Relaxed crystal structures

Zr3Bi2Te (P63/mmc), relaxed in r2SCAN+rVV10:
{"group": "P6_3/mmc", "cell": {"a": 4.143, "c": 21.091}, "sites": [["Zr", "2a", 0, 0, 0], ["Zr", "4e", 0, 0, 0.1694], ["Bi", "4f", "1/3", "2/3", 0.5842], ["Te", "2c", "1/3", "2/3", 0.25]]}

Tb4Bi3Te (I4/mmm), relaxed in r2SCAN+rVV10:
{"group": "I4/mmm", "cell": {"a": 6.256, "c": 12.504}, "sites": [["Tb", "4c", 0, 0.5, 0], ["Tb", "4e", 0, 0, 0.2482], ["Bi", "2a", 0, 0, 0], ["Bi", "4d", 0, 0.5, 0.25], ["Te", "2b", 0, 0, 0.5]]}

Nd3BiTe2 (Cmmm), relaxed in r2SCAN+rVV10:
{"group": "Cmmm", "cell": {"a": 6.377, "b": 19.134, "c": 6.376}, "sites": [["Nd", "2a", 0, 0, 0], ["Nd", "2c", 0.5, 0, 0.5], ["Nd", "4i", 0, 0.3329, 0], ["Nd", "4j", 0, 0.1669, 0.5], ["Bi", "4i", 0, 0.1663, 0], ["Te", "2b", 0.5, 0, 0], ["Te", "2d", 0, 0, 0.5], ["Te", "4j", 0, 0.3337, 0.5]]}
